Relaxed structures from a DFT study of the aqueous cleavage of the Si-N bond of Si(OH)3-NH2 (a cluster model of silicon nitride) by OH⁻ with N(CH3)4⁺; 3 further explicit waters, its parts already together

They can include metastable forms and fragments. Learned potentials proposed many of the starting structures.

The reactants' complex (4 C, 24 H, 2 N, 7 O and 1 Si atoms, singlet), relaxed in B3LYP-D4 in a continuum of water:
38
pbc="F F F"
O 0.397 -1.18 -3.32
Si -0.702 -0.649 -2.179
O -0.155 0.709 -1.57
O -0.844 -1.935 -1.143
N -2.304 -0.423 -2.836
O -2.817 -1.646 0.779
C 2.215 -0.843 0.663
N 1.663 -0.046 1.808
C 0.193 -0.316 1.94
C 2.36 -0.439 3.074
C 1.881 1.415 1.55
O -3.705 0.545 -0.573
O 2.197 1.725 -2.107
O -1.58 2.264 -0.054
H 0.199 -2.022 -3.755
H -2.769 -1.257 -3.198
H -1.537 -1.875 -0.444
H -2.399 0.32 -3.531
H -3.307 0.204 -1.421
H -3.499 -2.333 0.736
H 2.048 -1.907 0.87
H 3.287 -0.632 0.579
H 1.69 -0.545 -0.249
H -0.296 -0.031 1.004
H 0.053 -1.385 2.134
H -0.196 0.28 2.775
H 3.431 -0.236 2.96
H 2.189 -1.508 3.247
H 1.945 0.152 3.899
H 1.364 1.686 0.623
H 1.473 1.981 2.395
H 2.958 1.593 1.453
H -3.231 -0.844 0.366
H -3.064 1.244 -0.303
H 1.293 1.314 -1.929
H 2.237 1.831 -3.067
H -1.657 3.111 -0.518
H -1.011 1.678 -0.659

The products' complex (4 C, 24 H, 2 N, 7 O and 1 Si atoms, singlet), relaxed in B3LYP-D4 in a continuum of water:
38
pbc="F F F"
O 2.385 1.848 0.525
Si 2.124 0.501 1.433
O 2.19 -0.878 0.648
O 0.678 0.77 2.201
N 0.315 3.467 -0.168
O 3.341 0.48 2.583
C -2.055 0.569 -0.055
N -1.623 -0.216 -1.257
C -0.973 -1.491 -0.81
C -2.816 -0.528 -2.107
C -0.64 0.588 -2.052
O 2.553 -1.034 -1.94
O -0.733 -1.505 2.879
O 1.068 -3.023 1.537
H 3.431 1.283 3.116
H 1.554 -2.193 1.194
H 0.166 -0.027 2.476
H 0.458 4.429 0.15
H 0.165 3.511 -1.178
H -0.565 3.148 0.244
H -2.514 1.504 -0.397
H -1.171 0.776 0.559
H -2.779 -0.03 0.509
H -1.695 -2.058 -0.211
H -0.091 -1.239 -0.213
H -0.68 -2.061 -1.699
H -3.522 -1.121 -1.513
H -2.481 -1.096 -2.982
H -3.279 0.416 -2.418
H -0.335 -0.001 -2.925
H -1.124 1.52 -2.366
H 0.227 0.803 -1.418
H 2.425 -0.954 -0.941
H 3.489 -1.252 -2.051
H -0.687 -1.69 3.828
H -0.11 -2.156 2.458
H 1.708 -3.486 2.097
H 1.596 2.426 0.267

An intermediate (4 C, 24 H, 2 N, 7 O and 1 Si atoms, singlet), relaxed in B3LYP-D4 in a continuum of water:
38
pbc="F F F"
O 1.606 1.237 -1.242
Si 0.081 1.963 -1.106
O -0.163 3.358 -2.041
O -0.911 1.657 0.141
N 1.12 3.277 0.109
O -0.629 0.88 -2.295
C 1.799 -1.795 0.732
N 0.646 -2.603 0.215
C 0.713 -3.989 0.782
C 0.713 -2.671 -1.281
C -0.64 -1.952 0.626
O -2.117 3.72 1.255
O -3.044 0.307 -0.452
O 0.078 1.011 2.485
H -1.499 0.559 -2.016
H -0.661 3.151 -2.845
H -2.225 0.847 -0.181
H 1.897 3.745 -0.364
H 0.5 4.004 0.472
H 1.509 2.79 0.92
H 2.731 -2.288 0.43
H 1.739 -0.79 0.301
H 1.727 -1.748 1.825
H 0.671 -3.92 1.875
H -0.141 -4.561 0.402
H 1.655 -4.45 0.463
H 0.635 -1.654 -1.679
H -0.123 -3.284 -1.638
H 1.67 -3.124 -1.567
H -0.657 -0.932 0.227
H -1.472 -2.538 0.219
H -0.684 -1.931 1.721
H -2.443 4.27 0.529
H -1.654 2.947 0.803
H -3.738 0.964 -0.6
H -0.293 1.261 1.58
H 0.039 1.83 2.999
H 1.566 0.451 -1.806

An intermediate (4 C, 24 H, 2 N, 7 O and 1 Si atoms, singlet), relaxed in B3LYP-D4 in a continuum of water:
38
pbc="F F F"
O -2.578 -0.017 -0.268
Si -2.114 1.549 0.453
O -1.129 0.784 1.63
O -3.704 1.88 0.975
N -1.478 2.024 -1.12
O 0.99 3.866 0.716
C 0.536 -1.533 -1.719
N 1.038 -2.294 -0.529
C -0.116 -2.957 0.163
C 1.715 -1.35 0.419
C 2.016 -3.338 -0.977
O 1.28 1.992 -1.371
O 1.253 1.752 2.606
O -1.595 3.132 1.078
H -2.93 -0.662 0.359
H -1.117 -0.18 1.551
H -4.323 1.174 0.741
H -1.837 1.505 -1.918
H 1.243 3.294 -0.04
H 0.026 3.651 0.844
H -0.175 -0.776 -1.372
H 0.044 -2.238 -2.399
H 1.392 -1.058 -2.213
H 0.266 -3.498 1.037
H -0.828 -2.183 0.47
H -0.59 -3.651 -0.541
H 2.066 -1.919 1.288
H 2.561 -0.884 -0.101
H 0.992 -0.587 0.726
H 2.37 -3.885 -0.096
H 1.506 -4.018 -1.67
H 2.853 -2.838 -1.479
H 1.652 1.181 -0.995
H 0.285 1.896 -1.27
H 1.343 2.548 2.04
H 0.399 1.37 2.293
H -1.801 3.251 2.014
H -1.511 3.021 -1.326

An intermediate (4 C, 24 H, 2 N, 7 O and 1 Si atoms, singlet), relaxed in B3LYP-D4 in a continuum of water:
38
pbc="F F F"
O 1.812 1.786 3.546
Si 1.099 0.721 2.45
O -0.472 0.2 2.674
O 0.739 1.932 1.272
N 1.568 -0.674 3.833
O 2.145 -0.167 1.468
C -1.04 0.59 -2.667
N 0.214 -0.202 -2.446
C 0.029 -1.108 -1.265
C 1.354 0.735 -2.182
C 0.513 -1.021 -3.664
O -1.508 -2.215 1.765
O -3.201 -0.655 0.145
O -1.935 1.452 0.952
H 1.756 2.701 3.236
H -2.526 2.118 1.33
H -0.216 1.918 1.012
H 1.092 -0.498 4.721
H -1.133 0.692 2.067
H 2.571 -0.707 4.033
H -0.891 1.244 -3.534
H -1.864 -0.11 -2.853
H -1.24 1.181 -1.766
H -0.205 -0.495 -0.39
H 0.959 -1.665 -1.104
H -0.798 -1.793 -1.48
H 1.471 1.395 -3.05
H 2.263 0.141 -2.026
H 1.123 1.318 -1.283
H -0.331 -1.697 -3.845
H 1.429 -1.594 -3.482
H 0.648 -0.343 -4.515
H 1.293 -1.611 3.529
H -1.041 -1.445 2.162
H -2.14 -1.782 1.147
H -3.001 -0.753 -0.797
H -2.729 0.21 0.431
H 2.192 0.203 0.575
